Relaxed structures from a DFT study of these cases:
- the reaction Si* + F* + CH3SH(g) → Si(SCH3)* + HF(g) at a top Si atom (originally bonded to 3 O and 1 F) on α-cristobalite SiO2(101) with 4.9 F per nm²
- a top Si atom (originally bonded to 3 O and 1 F) carrying 1 SCH3 (the surface has 1 F fewer) on α-cristobalite SiO2(101) with 4.9 F per nm²

They can include metastable forms and reference structures, such as a clean host or a free molecule. Learned potentials proposed many of the starting structures, and made any amorphous part.

A slab (CF7H11O56SSi32), relaxed in r2SCAN+rVV10 with the first 40 atoms held:
108
Lattice="12.8567 0 0 -2.0524 12.6918 0 0 0 27.5" pbc="T T F"
H 7.08 2.814 6
H 3.353 5.987 6
H -0.375 9.16 6
H 8.755 12.333 6
H 1.73 0.184 6.474
H 10.859 3.357 6.474
H 7.132 6.53 6.474
H 3.405 9.703 6.474
O 5.86 1.102 7.332
O 2.133 4.275 7.332
O 11.262 7.448 7.332
O 7.535 10.621 7.332
Si 6.589 2.542 7.355
Si 2.862 5.715 7.355
Si -0.866 8.888 7.355
Si 8.264 12.061 7.355
Si 2.254 0.295 7.843
O 9.267 0.518 7.773
Si 11.383 3.467 7.843
O 5.539 3.691 7.773
Si 7.656 6.64 7.843
O 1.812 6.864 7.773
Si 3.929 9.813 7.843
O 10.941 10.037 7.773
O 0 2.816 7.898
O 9.129 5.989 7.898
O 5.402 9.162 7.898
O 1.675 12.335 7.898
Si 5.232 0.017 8.345
O 2.383 1.84 8.29
Si 1.505 3.19 8.345
O 11.512 5.013 8.29
Si 10.634 6.363 8.345
O 7.785 8.186 8.29
Si 6.907 9.536 8.345
O 4.058 11.358 8.29
O 7.806 2.577 8.414
O 4.078 5.75 8.414
O 0.351 8.923 8.414
O 9.481 12.096 8.414
Si 9.104 1.719 8.844
Si 5.375 4.89 8.847
Si 1.649 8.064 8.845
Si 10.779 11.238 8.846
O 10.407 2.674 8.866
O 6.68 5.846 8.865
O 2.953 9.02 8.865
O -0.774 12.193 8.866
O 5.259 0.654 9.829
O 1.533 3.824 9.829
O 10.667 6.993 9.833
O 6.94 10.164 9.834
O 8.901 1.125 10.329
O 5.173 4.295 10.332
O 1.45 7.472 10.331
O 10.585 10.647 10.334
Si 4.713 0.399 11.325
O 0.265 2.123 11.346
Si 1.003 3.56 11.328
O 9.385 5.285 11.331
Si 10.123 6.721 11.327
O 5.664 8.445 11.326
Si 6.396 9.884 11.326
O 1.923 11.651 11.336
O -0.049 4.716 11.733
O 9.076 7.878 11.737
O 5.346 11.036 11.742
Si 9.529 1.277 11.812
O 3.687 1.559 11.752
Si 5.79 4.434 11.821
Si 2.069 7.631 11.817
Si -1.658 10.804 11.823
O 11.001 0.623 11.861
O 7.269 3.784 11.866
O 3.538 6.968 11.881
O -0.186 10.147 11.893
O 9.668 2.828 12.235
O 5.935 5.99 12.238
O 2.219 9.188 12.222
O -1.516 12.355 12.243
Si 12.501 0.999 12.315
Si 8.77 4.16 12.304
Si 5.048 7.327 12.308
Si 1.323 10.519 12.307
O 5.95 0.425 12.366
O 2.226 3.625 12.372
O 11.339 6.769 12.385
O 7.612 9.935 12.384
O 8.555 0.494 12.83
Si -0.212 5.92 12.796
O 1.087 6.868 12.838
Si 8.916 9.085 12.797
O 10.219 10.026 12.837
Si 5.191 12.258 12.783
Si 3.493 2.74 12.865
O 4.836 3.652 12.85
F 12.492 1.548 13.787
F 8.788 4.711 13.777
F 5.08 7.89 13.776
F 1.368 11.062 13.785
F -0.42 5.333 14.234
F 8.705 8.501 14.236
F 4.961 11.695 14.231
S 3.034 2.077 14.788
H 4.691 0.295 14.887
H 5.463 1.908 14.962
C 4.617 1.304 15.284
H 4.601 1.265 16.37

A slab (CF7H11O56SSi32), relaxed in r2SCAN+rVV10 with the first 40 atoms held:
108
Lattice="12.8567 0 0 -2.0524 12.6918 0 0 0 27.5" pbc="T T F"
H 7.08 2.814 6
H 3.353 5.987 6
H -0.375 9.16 6
H 8.755 12.333 6
H 1.73 0.184 6.474
H 10.859 3.357 6.474
H 7.132 6.53 6.474
H 3.405 9.703 6.474
O 5.86 1.102 7.332
O 2.133 4.275 7.332
O 11.262 7.448 7.332
O 7.535 10.621 7.332
Si 6.589 2.542 7.355
Si 2.862 5.715 7.355
Si -0.866 8.888 7.355
Si 8.264 12.061 7.355
Si 2.254 0.295 7.843
O 9.267 0.518 7.773
Si 11.383 3.467 7.843
O 5.539 3.691 7.773
Si 7.656 6.64 7.843
O 1.812 6.864 7.773
Si 3.929 9.813 7.843
O 10.941 10.037 7.773
O 0 2.816 7.898
O 9.129 5.989 7.898
O 5.402 9.162 7.898
O 1.675 12.335 7.898
Si 5.232 0.017 8.345
O 2.383 1.84 8.29
Si 1.505 3.19 8.345
O 11.512 5.013 8.29
Si 10.634 6.363 8.345
O 7.785 8.186 8.29
Si 6.907 9.536 8.345
O 4.058 11.358 8.29
O 7.806 2.577 8.414
O 4.078 5.75 8.414
O 0.351 8.923 8.414
O 9.481 12.096 8.414
Si 9.103 1.719 8.845
Si 5.375 4.89 8.848
Si 1.65 8.065 8.844
Si 10.779 11.238 8.846
O 10.408 2.674 8.866
O 6.68 5.846 8.865
O 2.953 9.02 8.866
O -0.774 12.192 8.865
O 5.271 0.646 9.831
O 1.532 3.825 9.828
O 10.666 6.988 9.836
O 6.937 10.164 9.834
O 8.9 1.128 10.331
O 5.17 4.298 10.333
O 1.447 7.474 10.331
O 10.579 10.654 10.336
Si 4.715 0.388 11.322
O 0.27 2.119 11.35
Si 1.001 3.56 11.326
O 9.351 5.285 11.316
Si 10.104 6.714 11.323
O 5.64 8.46 11.327
Si 6.384 9.894 11.325
O 1.916 11.645 11.329
O 3.68 1.556 11.716
O -0.06 4.711 11.725
O 9.066 7.879 11.73
O 5.341 11.052 11.735
Si 9.516 1.285 11.818
Si 5.767 4.448 11.829
Si 2.056 7.635 11.82
Si -1.67 10.807 11.828
O 10.993 0.638 11.873
O 7.241 3.787 11.895
O 3.524 6.972 11.896
O -0.197 10.151 11.893
O 9.648 2.838 12.238
O 5.926 6.006 12.235
O 2.202 9.189 12.233
Si 12.495 1.006 12.323
Si 8.747 4.168 12.307
Si 5.034 7.339 12.312
Si 1.311 10.525 12.312
O -1.532 12.356 12.26
O 5.933 0.421 12.381
O 2.227 3.64 12.367
O 11.311 6.745 12.395
O 7.6 9.934 12.385
O 8.542 0.503 12.833
Si 3.485 2.72 12.836
Si -0.226 5.912 12.789
O 1.064 6.869 12.833
Si 8.904 9.083 12.794
O 10.207 10.023 12.836
Si 5.181 12.261 12.794
O 4.785 3.693 12.852
F 12.484 1.57 13.792
F 8.789 4.738 13.773
F 5.072 7.896 13.782
F 1.35 11.079 13.783
F -0.409 5.312 14.229
F 8.696 8.492 14.23
F 4.971 11.675 14.233
S 3.126 1.811 14.678
H 1.631 3.658 15.218
C 2.572 3.283 15.615
H 3.333 4.061 15.606
H 2.424 2.941 16.636

A slab (CF7H11O56SSi32), relaxed in r2SCAN+rVV10 with the first 40 atoms held:
108
Lattice="12.8567 0 0 -2.0524 12.6918 0 0 0 27.5" pbc="T T F"
H 7.08 2.814 6
H 3.353 5.987 6
H -0.375 9.16 6
H 8.755 12.333 6
H 1.73 0.184 6.474
H 10.859 3.357 6.474
H 7.132 6.53 6.474
H 3.405 9.703 6.474
O 5.86 1.102 7.332
O 2.133 4.275 7.332
O 11.262 7.448 7.332
O 7.535 10.621 7.332
Si 6.589 2.542 7.355
Si 2.862 5.715 7.355
Si -0.866 8.888 7.355
Si 8.264 12.061 7.355
Si 2.254 0.295 7.843
O 9.267 0.518 7.773
Si 11.383 3.467 7.843
O 5.539 3.691 7.773
Si 7.656 6.64 7.843
O 1.812 6.864 7.773
Si 3.929 9.813 7.843
O 10.941 10.037 7.773
O 0 2.816 7.898
O 9.129 5.989 7.898
O 5.402 9.162 7.898
O 1.675 12.335 7.898
Si 5.232 0.017 8.345
O 2.383 1.84 8.29
Si 1.505 3.19 8.345
O 11.512 5.013 8.29
Si 10.634 6.363 8.345
O 7.785 8.186 8.29
Si 6.907 9.536 8.345
O 4.058 11.358 8.29
O 7.806 2.577 8.414
O 4.078 5.75 8.414
O 0.351 8.923 8.414
O 9.481 12.096 8.414
Si 9.103 1.719 8.844
Si 5.375 4.89 8.847
Si 1.649 8.065 8.844
Si 10.779 11.238 8.846
O 10.407 2.674 8.866
O 6.68 5.846 8.865
O 2.953 9.02 8.865
O -0.774 12.193 8.865
O 5.259 0.654 9.829
O 1.533 3.824 9.829
O 10.667 6.991 9.834
O 6.938 10.164 9.834
O 8.9 1.125 10.329
O 5.172 4.295 10.331
O 1.449 7.472 10.33
O 10.584 10.647 10.334
Si 4.705 0.398 11.322
O 0.25 2.122 11.336
Si 0.993 3.558 11.325
O 9.371 5.285 11.324
Si 10.115 6.719 11.325
O 5.651 8.446 11.32
Si 6.388 9.883 11.324
O 1.911 11.651 11.326
O 3.68 1.56 11.745
O -0.056 4.717 11.726
O 9.071 7.879 11.732
O 5.341 11.038 11.739
Si 9.52 1.278 11.815
Si 5.781 4.436 11.823
Si 2.061 7.632 11.818
Si -1.665 10.805 11.825
O 10.991 0.622 11.874
O 7.259 3.784 11.879
O 3.53 6.969 11.89
O -0.194 10.147 11.903
O 9.66 2.831 12.236
O 5.927 5.993 12.238
O 2.211 9.19 12.222
O -1.523 12.358 12.243
Si 12.494 1.001 12.313
Si 8.762 4.163 12.305
Si 5.041 7.33 12.308
Si 1.317 10.523 12.306
O 5.936 0.419 12.37
O 2.209 3.615 12.377
O 11.326 6.761 12.389
O 7.601 9.929 12.387
O 8.541 0.499 12.83
O 4.82 3.659 12.848
Si -0.22 5.917 12.794
O 1.074 6.871 12.836
Si 8.909 9.082 12.796
O 10.208 10.029 12.836
Si 5.182 12.256 12.783
Si 3.484 2.736 12.864
F 12.497 1.56 13.783
F 8.789 4.72 13.775
F 5.081 7.898 13.774
F 1.374 11.074 13.781
F -0.421 5.324 14.23
F 8.703 8.494 14.233
F 4.957 11.688 14.23
S 3.029 2.066 14.785
H 4.713 0.31 14.896
H 5.459 1.935 14.974
C 4.621 1.318 15.29
H 4.597 1.28 16.377
